Relaxed structures from a DFT study of SiBr2I2 adsorbed on Si-terminated C49-TiSi2(021) (axes a < c < b)

They can include metastable forms and reference structures, such as a clean host or a free molecule. Learned potentials proposed many of the starting structures, and made any amorphous part.

A slab (Br2I2Si61Ti30), relaxed in rev-vdW-DF2 with the first 50 atoms held:
95
Lattice="11.7086 0 0 -1.6479 11.592 0 0 0 27.5" pbc="T T F"
Si 1.822 2.099 6
Si 10.859 4.418 6
Si 8.188 6.736 6
Si 5.517 9.055 6
Si 2.845 11.373 6
Si 8.806 2.053 6.371
Si 6.135 4.371 6.371
Si 3.464 6.689 6.371
Si 0.793 9.008 6.371
Si 9.83 11.326 6.371
Ti 7.108 0.096 7.026
Ti 4.437 2.414 7.026
Ti 1.766 4.732 7.026
Ti -0.906 7.051 7.026
Ti 8.132 9.369 7.026
Ti 11.299 2.226 7.299
Ti 8.627 4.544 7.299
Ti 5.956 6.863 7.299
Ti 3.285 9.181 7.299
Ti 0.614 11.499 7.299
Si 9.6 0.269 7.954
Si 6.929 2.587 7.954
Si 4.258 4.906 7.954
Si 1.586 7.224 7.954
Si -1.085 9.543 7.954
Si 4.876 0.222 8.325
Si 2.205 2.541 8.325
Si -0.466 4.859 8.325
Si 8.571 7.177 8.325
Si 5.9 9.496 8.325
Si 0.732 0.844 9.162
Si 9.77 3.162 9.162
Si 7.098 5.481 9.162
Si 4.427 7.799 9.162
Si 1.756 10.117 9.162
Si 7.717 0.797 9.533
Si 5.045 3.115 9.533
Si 2.374 5.434 9.533
Si -0.297 7.752 9.533
Si 8.74 10.07 9.533
Ti 3.347 1.158 10.188
Ti 0.676 3.477 10.188
Ti 9.713 5.795 10.188
Ti 7.042 8.114 10.188
Ti 4.371 10.432 10.188
Ti 10.209 0.97 10.46
Ti 7.538 3.289 10.46
Ti 4.866 5.607 10.46
Ti 2.195 7.926 10.46
Ti -0.476 10.244 10.46
Si 5.845 1.337 11.135
Si 3.172 3.655 11.137
Si 0.501 5.975 11.135
Si 9.537 8.295 11.133
Si 6.87 10.609 11.133
Si 1.149 1.324 11.517
Si 10.186 3.64 11.516
Si 7.515 5.959 11.517
Si 4.842 8.279 11.517
Si 2.17 10.597 11.516
Si 8.716 1.946 12.327
Si 6.044 4.264 12.327
Si 3.371 6.584 12.327
Si 0.7 8.904 12.327
Si 9.738 11.22 12.319
Si 3.929 1.818 12.819
Si 1.246 4.146 12.819
Si 10.287 6.467 12.802
Si 7.617 8.776 12.813
Si 4.955 11.095 12.802
Ti 11.252 2.164 13.34
Ti 8.582 4.486 13.342
Ti 5.906 6.805 13.338
Ti 3.233 9.128 13.342
Ti 0.559 11.444 13.34
Ti 6.464 2.045 13.614
Ti 3.788 4.365 13.617
Ti 1.115 6.687 13.614
Ti 10.152 9.003 13.61
Ti 7.484 11.318 13.61
Si 4.819 0.108 14.362
Si 2.128 2.453 14.356
Si -0.571 4.786 14.362
Si 8.488 7.081 14.368
Si 5.816 9.4 14.368
Si 8.888 2.138 14.646
Si 6.215 4.46 14.643
Si 3.541 6.781 14.643
Si 0.866 9.101 14.646
Si 9.9 11.407 14.636
I 3.042 0.452 17.614
I 0.016 3.08 17.614
Br 9.502 10.953 18.279
Si 0.882 1.02 18.643
Br 1.121 1.296 20.832

A slab (Br2I2Si61Ti30), relaxed in rev-vdW-DF2 with the first 50 atoms held:
95
Lattice="11.7086 0 0 -1.6479 11.592 0 0 0 27.5" pbc="T T F"
Si 1.822 2.099 6
Si 10.859 4.418 6
Si 8.188 6.736 6
Si 5.517 9.055 6
Si 2.845 11.373 6
Si 8.806 2.053 6.371
Si 6.135 4.371 6.371
Si 3.464 6.689 6.371
Si 0.793 9.008 6.371
Si 9.83 11.326 6.371
Ti 7.108 0.096 7.026
Ti 4.437 2.414 7.026
Ti 1.766 4.732 7.026
Ti -0.906 7.051 7.026
Ti 8.132 9.369 7.026
Ti 11.299 2.226 7.299
Ti 8.627 4.544 7.299
Ti 5.956 6.863 7.299
Ti 3.285 9.181 7.299
Ti 0.614 11.499 7.299
Si 9.6 0.269 7.954
Si 6.929 2.587 7.954
Si 4.258 4.906 7.954
Si 1.586 7.224 7.954
Si -1.085 9.543 7.954
Si 4.876 0.222 8.325
Si 2.205 2.541 8.325
Si -0.466 4.859 8.325
Si 8.571 7.177 8.325
Si 5.9 9.496 8.325
Si 0.732 0.844 9.162
Si 9.77 3.162 9.162
Si 7.098 5.481 9.162
Si 4.427 7.799 9.162
Si 1.756 10.117 9.162
Si 7.717 0.797 9.533
Si 5.045 3.115 9.533
Si 2.374 5.434 9.533
Si -0.297 7.752 9.533
Si 8.74 10.07 9.533
Ti 3.347 1.158 10.188
Ti 0.676 3.477 10.188
Ti 9.713 5.795 10.188
Ti 7.042 8.114 10.188
Ti 4.371 10.432 10.188
Ti 10.209 0.97 10.46
Ti 7.538 3.289 10.46
Ti 4.866 5.607 10.46
Ti 2.195 7.926 10.46
Ti -0.476 10.244 10.46
Si 5.845 1.337 11.135
Si 3.172 3.655 11.137
Si 0.502 5.975 11.135
Si 9.537 8.295 11.133
Si 6.87 10.609 11.133
Si 1.149 1.324 11.517
Si 10.186 3.64 11.516
Si 7.515 5.959 11.517
Si 4.842 8.278 11.517
Si 2.17 10.597 11.516
Si 8.717 1.946 12.328
Si 6.044 4.264 12.327
Si 3.371 6.584 12.327
Si 0.7 8.904 12.328
Si 9.738 11.22 12.319
Si 3.93 1.817 12.819
Si 1.246 4.146 12.82
Si 10.287 6.468 12.801
Si 7.617 8.777 12.813
Si 4.956 11.095 12.801
Ti 11.252 2.164 13.339
Ti 8.582 4.486 13.341
Ti 5.906 6.805 13.338
Ti 3.234 9.128 13.341
Ti 0.559 11.444 13.339
Ti 6.464 2.045 13.614
Ti 3.788 4.365 13.617
Ti 1.115 6.688 13.614
Ti 10.151 9.003 13.611
Ti 7.485 11.318 13.611
Si 4.82 0.107 14.361
Si 2.129 2.452 14.355
Si -0.573 4.788 14.361
Si 8.488 7.081 14.368
Si 5.815 9.4 14.368
Si 8.889 2.139 14.646
Si 6.215 4.46 14.643
Si 3.541 6.781 14.643
Si 0.866 9.101 14.646
Si 9.901 11.408 14.637
I 3.098 0.506 17.609
I 0.059 3.124 17.605
Br 9.563 10.998 18.286
Si 0.938 1.073 18.642
Br 1.18 1.357 20.829

A slab (Br2I2Si61Ti30), relaxed in rev-vdW-DF2 with the first 50 atoms held:
95
Lattice="11.7086 0 0 -1.6479 11.592 0 0 0 27.5" pbc="T T F"
Si 1.822 2.099 6
Si 10.859 4.418 6
Si 8.188 6.736 6
Si 5.517 9.055 6
Si 2.845 11.373 6
Si 8.806 2.053 6.371
Si 6.135 4.371 6.371
Si 3.464 6.689 6.371
Si 0.793 9.008 6.371
Si 9.83 11.326 6.371
Ti 7.108 0.096 7.026
Ti 4.437 2.414 7.026
Ti 1.766 4.732 7.026
Ti -0.906 7.051 7.026
Ti 8.132 9.369 7.026
Ti 11.299 2.226 7.299
Ti 8.627 4.544 7.299
Ti 5.956 6.863 7.299
Ti 3.285 9.181 7.299
Ti 0.614 11.499 7.299
Si 9.6 0.269 7.954
Si 6.929 2.587 7.954
Si 4.258 4.906 7.954
Si 1.586 7.224 7.954
Si -1.085 9.543 7.954
Si 4.876 0.222 8.325
Si 2.205 2.541 8.325
Si -0.466 4.859 8.325
Si 8.571 7.177 8.325
Si 5.9 9.496 8.325
Si 0.732 0.844 9.162
Si 9.77 3.162 9.162
Si 7.098 5.481 9.162
Si 4.427 7.799 9.162
Si 1.756 10.117 9.162
Si 7.717 0.797 9.533
Si 5.045 3.115 9.533
Si 2.374 5.434 9.533
Si -0.297 7.752 9.533
Si 8.74 10.07 9.533
Ti 3.347 1.158 10.188
Ti 0.676 3.477 10.188
Ti 9.713 5.795 10.188
Ti 7.042 8.114 10.188
Ti 4.371 10.432 10.188
Ti 10.209 0.97 10.46
Ti 7.538 3.289 10.46
Ti 4.866 5.607 10.46
Ti 2.195 7.926 10.46
Ti -0.476 10.244 10.46
Si 5.846 1.336 11.134
Si 3.17 3.656 11.137
Si 0.502 5.973 11.137
Si 9.538 8.295 11.135
Si 6.868 10.61 11.136
Si 1.149 1.324 11.515
Si 10.185 3.641 11.514
Si 7.515 5.961 11.516
Si 4.843 8.278 11.517
Si 2.174 10.598 11.516
Si 8.716 1.948 12.328
Si 6.046 4.266 12.328
Si 3.372 6.583 12.326
Si 0.702 8.905 12.328
Si 9.737 11.22 12.32
Si 3.934 1.823 12.803
Si 1.25 4.14 12.83
Si 10.289 6.469 12.804
Si 7.619 8.78 12.815
Si 4.95 11.098 12.81
Ti 11.249 2.165 13.331
Ti 8.582 4.491 13.338
Ti 5.908 6.807 13.339
Ti 3.237 9.126 13.339
Ti 0.568 11.447 13.333
Ti 6.464 2.047 13.613
Ti 3.79 4.363 13.612
Ti 1.117 6.686 13.616
Ti 10.155 9.008 13.613
Ti 7.484 11.322 13.617
Si 4.798 0.126 14.366
Si 2.136 2.424 14.351
Si -0.572 4.78 14.36
Si 8.491 7.084 14.369
Si 5.816 9.402 14.367
Si 8.889 2.146 14.645
Si 6.217 4.463 14.644
Si 3.542 6.776 14.643
Si 0.871 9.103 14.646
Si 9.907 11.419 14.64
I 0.884 3.928 17.651
Br 4.387 2.415 17.794
I -0.17 11.555 17.927
Si 2.328 2.177 18.59
Br 2.376 2.308 20.805

A slab (Br2I2Si61Ti30), relaxed in rev-vdW-DF2 with the first 50 atoms held:
95
Lattice="11.7086 0 0 -1.6479 11.592 0 0 0 27.5" pbc="T T F"
Si 1.822 2.099 6
Si 10.859 4.418 6
Si 8.188 6.736 6
Si 5.517 9.055 6
Si 2.845 11.373 6
Si 8.806 2.053 6.371
Si 6.135 4.371 6.371
Si 3.464 6.689 6.371
Si 0.793 9.008 6.371
Si 9.83 11.326 6.371
Ti 7.108 0.096 7.026
Ti 4.437 2.414 7.026
Ti 1.766 4.732 7.026
Ti -0.906 7.051 7.026
Ti 8.132 9.369 7.026
Ti 11.299 2.226 7.299
Ti 8.627 4.544 7.299
Ti 5.956 6.863 7.299
Ti 3.285 9.181 7.299
Ti 0.614 11.499 7.299
Si 9.6 0.269 7.954
Si 6.929 2.587 7.954
Si 4.258 4.906 7.954
Si 1.586 7.224 7.954
Si -1.085 9.543 7.954
Si 4.876 0.222 8.325
Si 2.205 2.541 8.325
Si -0.466 4.859 8.325
Si 8.571 7.177 8.325
Si 5.9 9.496 8.325
Si 0.732 0.844 9.162
Si 9.77 3.162 9.162
Si 7.098 5.481 9.162
Si 4.427 7.799 9.162
Si 1.756 10.117 9.162
Si 7.717 0.797 9.533
Si 5.045 3.115 9.533
Si 2.374 5.434 9.533
Si -0.297 7.752 9.533
Si 8.74 10.07 9.533
Ti 3.347 1.158 10.188
Ti 0.676 3.477 10.188
Ti 9.713 5.795 10.188
Ti 7.042 8.114 10.188
Ti 4.371 10.432 10.188
Ti 10.209 0.97 10.46
Ti 7.538 3.289 10.46
Ti 4.866 5.607 10.46
Ti 2.195 7.926 10.46
Ti -0.476 10.244 10.46
Si 5.853 1.348 11.149
Si 3.171 3.663 11.132
Si 0.498 5.969 11.136
Si 9.535 8.288 11.136
Si 6.874 10.61 11.132
Si 1.133 1.322 11.509
Si 10.173 3.635 11.516
Si 7.509 5.947 11.516
Si 4.844 8.263 11.509
Si 2.134 10.553 11.492
Si 8.701 1.937 12.314
Si 6.037 4.252 12.32
Si 3.365 6.564 12.32
Si 0.676 8.873 12.329
Si 9.719 11.211 12.32
Si 3.907 1.855 12.825
Si 1.245 4.135 12.816
Si 10.282 6.451 12.809
Si 7.614 8.771 12.813
Si 4.981 11.084 12.828
Ti 11.237 2.167 13.325
Ti 8.568 4.475 13.336
Ti 5.908 6.796 13.325
Ti 3.238 9.082 13.319
Ti 0.522 11.439 13.318
Ti 3.803 4.36 13.607
Ti 1.111 6.669 13.618
Ti 10.142 8.994 13.617
Ti 7.478 11.334 13.61
Ti 6.476 2.068 13.677
Si 2.996 11.548 14.169
Si 2.091 2.452 14.377
Si -0.567 4.748 14.363
Si 8.474 7.064 14.361
Si 5.829 9.369 14.376
Si 3.546 6.768 14.64
Si 0.865 9.09 14.646
Si 9.898 11.418 14.64
Si 8.896 2.126 14.69
Si 6.192 4.47 14.706
I 5.576 1.027 16.287
Br 9.501 2.579 17.213
I 6.581 5.173 17.363
Si 7.46 2.88 18.614
Br 8.497 3.913 20.374
